Relaxed point defects in Cu4BGa3Te8 (C2)

Each is one defect in a periodic cell, named by the atoms that it adds and removes. Nearby atoms may have rearranged, and its site needn't be the most stable one. Unless it was free, the lattice is the bulk crystal's, which may come from another functional.

One interstitial H atom (B3Cu12Ga9HTe24, charge +1), loosely relaxed in r2SCAN+rVV10:
49
Lattice="-4.1774 -5.8409 8.3529 4.1774 -5.8409 -8.3529 8.3542 0 8.3526" pbc="T T T"
Ga 4.19 -5.826 -4.189
H 8.299 -6.326 -3.021
Cu 2.092 -8.748 -1.98
Te 4.129 -7.256 -2.019
Ga 2.113 -2.934 -1.991
Te 2.265 -10.395 -0.059
Cu 0.027 -11.627 0.019
B 0.024 -5.874 0.027
Cu 4.215 -5.788 0.032
Te 6.449 -4.543 -0.021
B 8.376 -5.818 0.148
Te 1.966 -4.559 0.068
Te 4.151 -1.399 1.84
Te -0.004 -7.196 1.926
Ga 2.144 -8.753 2
Cu 6.347 -8.772 2.026
Te 4.291 -7.296 2.044
Te 8.348 -7.19 2.014
Cu 2.135 -2.936 2.005
Ga 6.338 -2.902 2.034
Te 0.1 -1.449 2.033
Cu 4.211 -11.425 3.757
Te 2.087 -4.352 4.1
Te 10.426 -4.321 4.139
Te 6.325 -10.152 4.161
Te 2.115 -10.123 4.25
Cu 0.032 -5.876 4.172
Ga 4.223 -5.837 4.188
Te 6.32 -4.297 4.25
Cu 8.374 -5.838 4.259
Te -2 -4.316 4.264
Te 4.141 -7.288 6.335
Ga 1.975 -3.014 6.325
Te 8.338 -1.438 6.339
Cu 2.097 -8.754 6.39
Ga 6.276 -8.757 6.394
Te 0.072 -7.202 6.418
Cu 6.335 -2.949 6.388
Te 8.423 -7.201 6.469
Te 4.247 -1.538 6.763
B 0.005 -5.879 8.323
Te 6.448 -4.563 8.335
Cu 4.19 -5.78 8.353
Te 1.941 -4.557 8.427
Te 6.149 -10.379 8.461
Cu 6.34 -8.742 10.392
Te 4.286 -7.268 10.384
Ga 6.325 -2.929 10.405
Ga 4.252 -5.842 12.542

One interstitial H atom (B3Cu12Ga9HTe24, charge -1), relaxed in r2SCAN+rVV10:
49
Lattice="-4.1774 -5.8409 8.3529 4.1774 -5.8409 -8.3529 8.3542 0 8.3526" pbc="T T T"
Ga 4.183 -5.803 -4.153
Cu 2.114 -8.676 -2.06
Te 4.141 -7.177 -1.951
Ga 2.075 -2.915 -2.031
Te 6.624 -4.657 -0.216
Te 2.239 -10.322 -0.126
B 8.518 -5.888 -0.109
Cu 0.07 -11.624 -0.018
Te 1.856 -4.498 0.054
Cu 4.182 -5.615 0.242
H 4.335 -4.283 1.581
Te 8.359 -7.183 1.842
Te -0.087 -7.173 1.895
Ga 5.671 -3.349 1.885
Te 4.068 -1.185 1.909
Ga 2.069 -8.735 1.974
Cu 6.332 -8.735 1.962
Cu 2.109 -2.837 2.004
Te 0.038 -1.411 2.042
Te 4.24 -7.308 2.092
Te 6.286 -10.136 4.089
Cu 8.417 -5.866 4.128
Te 2.073 -4.297 4.109
Te 10.428 -4.286 4.085
Cu 4.197 -11.604 4.174
Te 2.11 -10.107 4.205
Cu 0.016 -5.847 4.175
Ga 4.201 -5.828 4.247
Te 6.338 -4.373 4.211
Te -2.047 -4.312 4.216
Ga 6.291 -8.751 6.307
Cu 2.071 -8.736 6.338
Cu 6.303 -2.971 6.322
Ga 2.088 -2.858 6.318
Te 4.318 -1.383 6.34
Te 8.308 -1.43 6.296
Te 4.129 -7.293 6.371
Te 0.048 -7.181 6.447
Te 8.41 -7.161 6.411
B -0.023 -5.789 8.346
B 8.306 -5.838 8.34
Te 6.361 -4.57 8.287
Te 6.224 -10.36 8.381
Te 1.948 -4.507 8.368
Cu 4.145 -5.857 8.467
Cu 6.197 -8.682 10.314
Te 3.986 -7.449 10.409
Ga 6.288 -2.93 10.351
Ga 4.201 -5.881 12.424

One interstitial H atom (B3Cu12Ga9HTe24, charge -3), relaxed in r2SCAN+rVV10:
49
Lattice="-4.1774 -5.8409 8.3529 4.1774 -5.8409 -8.3529 8.3542 0 8.3526" pbc="T T T"
Ga 4.249 -5.845 -4.274
Te 2.117 -4.359 -4.224
Cu 2.059 -8.566 -1.958
Te 4.217 -7.212 -2.034
Ga 2.483 -3.131 -1.89
H 4.023 -4.127 -1.551
Cu 4.628 -5.312 -0.373
Te 2.235 -10.183 -0.019
B 8.632 -5.868 -0.022
Te 6.974 -4.372 0.114
Te 1.767 -4.676 0.166
Ga 4.674 -3.906 1.782
Te 8.426 -7.143 1.92
Te 4.196 -1.047 1.95
Te -0.15 -7.133 2.022
Te 4.287 -7.11 2.02
Cu 2.355 -2.912 2.045
Te 0.181 -1.542 1.995
Ga 2.117 -8.571 2.079
Cu 6.326 -8.616 2.061
Te 6.317 -4.207 4.149
Cu 4.232 -11.497 4.231
Te 6.365 -10.086 4.159
Cu 8.34 -5.775 4.203
Cu 0.035 -5.696 4.231
Te 2.187 -4.298 4.218
Te 2.106 -10.054 4.28
Te -2.036 -4.201 4.308
Ga 4.368 -5.85 4.38
Te 8.521 -1.563 6.308
Ga 6.251 -8.738 6.403
Te 3.997 -7.429 6.37
Cu 6.371 -2.924 6.355
Ga 2.207 -2.826 6.392
Te 4.395 -1.297 6.397
Te 8.318 -7.099 6.494
Te 0.067 -6.917 6.528
Cu 1.328 -9.24 6.56
Cu -3.962 -5.866 8.306
Te 6.252 -4.553 8.315
Te 6.394 -10.407 8.44
Cu 4.1 -5.932 8.448
B -0.024 -5.602 8.439
B 8.155 -5.822 8.451
Te 1.993 -4.41 8.472
Cu 6.217 -8.725 10.379
Ga 6.309 -2.924 10.385
Te 4.04 -7.429 10.483
Ga 4.293 -5.905 12.5

One interstitial H atom (B3Cu12Ga9HTe24, charge -2, atomic moments summing to 0.6 μB), loosely relaxed in r2SCAN+rVV10:
49
Lattice="-4.1774 -5.8409 8.3529 4.1774 -5.8409 -8.3529 8.3542 0 8.3526" pbc="T T T"
Ga 4.204 -5.795 -4.132
Cu 2.114 -8.643 -2.045
Ga 2.074 -2.92 -2.02
Te 4.139 -7.145 -1.913
Te 6.642 -4.689 -0.245
Te 2.25 -10.315 -0.149
B 8.526 -5.903 -0.135
Cu 0.082 -11.615 -0.018
Te 1.821 -4.508 0.06
Cu 4.179 -5.581 0.291
H 4.389 -4.285 1.535
Te 8.358 -7.198 1.822
Te -0.16 -7.14 1.894
Ga 5.681 -3.366 1.881
Te 4.049 -1.174 1.879
Ga 2.023 -8.739 1.982
Cu 6.32 -8.734 1.959
Cu 2.106 -2.834 1.994
Te 4.228 -7.316 2.107
Te 0.04 -1.397 2.05
Te 6.296 -10.14 4.085
Cu 8.443 -5.904 4.119
Te 2.088 -4.288 4.108
Te 10.435 -4.29 4.087
Cu 4.216 -11.625 4.156
Te 2.137 -10.123 4.231
Cu 0.032 -5.839 4.168
Ga 4.236 -5.816 4.242
Te 6.388 -4.397 4.244
Te -2.012 -4.28 4.255
Ga 6.285 -8.754 6.302
Cu 2.078 -8.741 6.343
Cu 6.314 -2.97 6.313
Ga 2.083 -2.848 6.32
Te 4.34 -1.401 6.32
Te 8.314 -1.425 6.297
Te 4.128 -7.287 6.371
Te 0.062 -7.196 6.425
Te 8.401 -7.166 6.429
B -0.043 -5.801 8.319
B 8.239 -5.829 8.337
Te 6.319 -4.56 8.279
Te 6.226 -10.363 8.381
Te 1.934 -4.511 8.362
Cu 4.124 -5.868 8.48
Cu 6.153 -8.675 10.315
Te 3.942 -7.453 10.428
Ga 6.295 -2.939 10.361
Ga 4.237 -5.867 12.422

One interstitial H atom (B3Cu12Ga9HTe24, atomic moments summing to 0.8 μB), loosely relaxed in r2SCAN+rVV10:
49
Lattice="-4.1774 -5.8409 8.3529 4.1774 -5.8409 -8.3529 8.3542 0 8.3526" pbc="T T T"
Ga 4.166 -5.767 -4.133
Cu 2.125 -8.663 -2.041
Ga 2.063 -2.905 -2.038
Te 4.14 -7.137 -1.898
Te 6.636 -4.599 -0.243
Te 2.238 -10.345 -0.131
B 8.508 -5.918 -0.083
Cu 0.062 -11.641 0.003
Te 1.832 -4.495 0.049
Cu 4.238 -5.525 0.285
H 4.442 -4.329 1.472
Ga 2.061 -8.74 1.95
Te -0.094 -7.175 1.897
Te 8.353 -7.195 1.857
Ga 5.808 -3.27 1.878
Te 4.07 -1.239 1.891
Cu 6.327 -8.742 1.963
Cu 2.104 -2.864 2.011
Te 4.236 -7.308 2.094
Te 0.043 -1.405 2.081
Te 6.267 -10.139 4.089
Cu 8.387 -5.865 4.126
Te 2.043 -4.293 4.121
Te 10.398 -4.285 4.087
Cu 4.203 -11.641 4.165
Te 2.128 -10.126 4.174
Cu 0.001 -5.846 4.171
Te 6.305 -4.381 4.203
Te -2.053 -4.304 4.228
Ga 4.162 -5.832 4.251
Ga 6.296 -8.765 6.313
Cu 2.077 -8.721 6.277
Cu 6.295 -2.977 6.313
Ga 2.079 -2.855 6.337
Te 8.288 -1.43 6.307
Te 4.137 -7.294 6.377
Te 0.045 -7.189 6.429
Te 8.403 -7.161 6.401
Te 4.308 -1.386 6.355
B 8.289 -5.853 8.333
B -0.01 -5.813 8.327
Te 6.36 -4.57 8.287
Te 6.201 -10.377 8.395
Te 1.943 -4.52 8.377
Cu 4.142 -5.852 8.455
Cu 6.202 -8.692 10.317
Te 4.013 -7.426 10.412
Ga 6.297 -2.932 10.355
Ga 4.19 -5.869 12.449
